Relaxed surfaces of Mn3P7O17H13 (P1)

Miller indices refer to the conventional cell with roughly a = 12.5 Å, b = 8.4 Å, c = 10.2 Å, alpha = 91.1°, beta = 98.3°, gamma = 81.7°. A slab's termination, or an adsorbate's site, needn't be the most stable one. Unless it was free, the lattice is the bulk crystal's, which may come from another functional.

A (001) slab (52 H, 12 Mn, 68 O and 28 P atoms), relaxed in r2SCAN+rVV10+U with the first 84 atoms held:
160
Lattice="8.3857 0 0 -1.8146 12.361 0 0 0 33.6752" pbc="T T F"
O 3.53 0.486 11.847
O 0.103 4.584 11.882
O 1.944 7.41 11.868
O 5.039 8.694 11.916
P 2.608 1.625 12.287
P 6.442 2.282 12.279
P -0.775 5.765 12.273
P 4.271 9.944 12.327
P -0.412 10.479 12.27
P 2.992 6.418 12.351
H 4.98 0.691 12.476
H 1.33 1.082 12.517
H 1.522 4.825 12.56
H 2.398 8.877 12.605
H 6.55 8.877 12.573
H 6.353 5.298 12.69
O 5.833 0.979 12.916
O 2.343 5.163 13.025
O -0.971 9.177 12.959
O 2.921 9.592 13.051
H 0.268 11.081 13.325
H 7.057 2.871 13.388
H -0.203 6.364 13.409
H 3.684 6.977 13.424
H 4.956 10.589 13.354
P 3.308 2.398 14.231
H 1.972 2.777 14.546
H 4.497 0.089 15.003
P 3.112 0.365 15.141
H 3.264 0.851 16.462
H 0.696 1.695 17.249
H 2.253 9.985 17.214
H 4.499 2.205 17.297
H 5.645 5.854 17.258
H 1.027 6.315 17.28
H 6.04 10.444 17.28
O 2.066 3.501 17.587
O 3.052 7.33 17.606
O 6.994 7.673 17.632
O 3.61 11.787 17.647
O 6.498 3.246 17.655
O -0.319 11.43 17.701
H 2.892 3.852 18.034
H 3.548 8.082 18.037
H 6.975 4.006 18.09
H -0.549 7.992 18.061
H 4.455 12.105 18.086
H 0.156 12.187 18.141
P 1.418 2.264 18.298
P 5.146 2.855 18.345
P 6.357 6.416 18.317
P 1.712 6.946 18.317
P 2.971 10.51 18.289
P 6.686 11.069 18.344
O 4.323 4.072 18.75
O 4.017 9.492 18.726
O 5.896 12.305 18.749
O 2.46 1.26 18.778
O 7.411 5.421 18.785
O 0.918 8.166 18.765
O 0.457 2.707 19.385
O 1.962 5.939 19.43
O 5.381 6.838 19.401
O 2.007 10.905 19.392
O 5.383 1.867 19.475
O 6.89 10.064 19.467
Mn 0.355 4.683 20.332
Mn 5.275 8.821 20.349
Mn 3.757 0.532 20.354
Mn 7.314 1.355 20.385
Mn 3.902 5.468 20.39
Mn 0.476 9.579 20.357
O 5.663 0.027 21.258
O 2.26 4.223 21.342
O -1.168 8.289 21.272
O 0.431 11.556 21.28
O 7.349 3.344 21.367
O 3.81 7.469 21.357
O 0.123 0.485 21.841
O 5.218 4.675 21.79
O 3.35 1.96 21.92
O 1.764 8.884 21.942
O -0.077 6.058 21.956
O 4.859 10.168 21.99
H 2.44 8.5 7.147
H 0.864 0.247 7.171
H 4.657 0.719 7.231
H 5.823 4.382 7.192
H 1.218 4.837 7.22
H 6.218 8.966 7.199
O 2.228 2.055 7.547
O 6.668 1.756 7.583
O 3.242 5.855 7.556
O 7.18 6.195 7.57
O -0.141 9.967 7.574
O 3.786 10.315 7.569
H 3.066 2.386 7.984
H 7.143 2.518 8.013
H -0.363 6.512 8.001
H 3.733 6.612 7.982
H 4.635 10.63 7.999
H 0.345 10.725 8.001
P 1.596 0.792 8.223
P 6.54 4.937 8.249
P 3.154 9.038 8.215
P 6.88 9.6 8.248
P 5.314 1.37 8.272
P 1.897 5.471 8.257
O 4.503 2.591 8.686
O 7.59 3.935 8.715
O 1.101 6.692 8.699
O 4.203 8.027 8.662
O 6.086 10.831 8.664
O 0.829 12.142 8.673
O 0.644 1.212 9.331
O 5.57 5.361 9.339
O 2.186 9.433 9.316
O 5.555 0.382 9.403
O 2.143 4.47 9.376
O 7.097 8.599 9.374
Mn 0.536 3.2 10.251
Mn 4.088 3.997 10.315
Mn 5.467 7.353 10.268
Mn 0.662 8.11 10.278
Mn 2.117 11.42 10.262
Mn 5.682 12.235 10.3
O -0.988 6.819 11.202
O 0.613 10.084 11.21
O 4.027 10.914 11.186
O 7.527 1.87 11.293
O 2.441 2.753 11.277
O 3.994 5.997 11.288
O 5.394 3.202 11.726
O -1.514 11.372 11.772
P -0.959 7.237 22.343
P -0.591 11.954 22.34
P 2.421 3.092 22.353
P 6.262 3.756 22.351
P 2.812 7.893 22.421
P 4.09 11.417 22.398
H 4.802 2.166 22.557
H 1.143 2.549 22.578
H 1.338 6.305 22.627
H 6.372 10.356 22.647
H 2.219 10.348 22.672
H 6.168 6.766 22.753
O 5.651 2.458 22.999
O -1.15 10.657 23.037
O 2.16 6.639 23.095
O 2.739 11.064 23.121
H 1.905 0.199 23.395
H 4.773 12.061 23.427
H 6.879 4.347 23.458
H -0.393 7.833 23.484
H 3.504 8.45 23.496
P 3.112 3.898 24.291
H 1.791 4.36 24.553
H 4.142 1.554 25.205
P 2.796 1.971 25.384
H 3.074 2.572 26.642
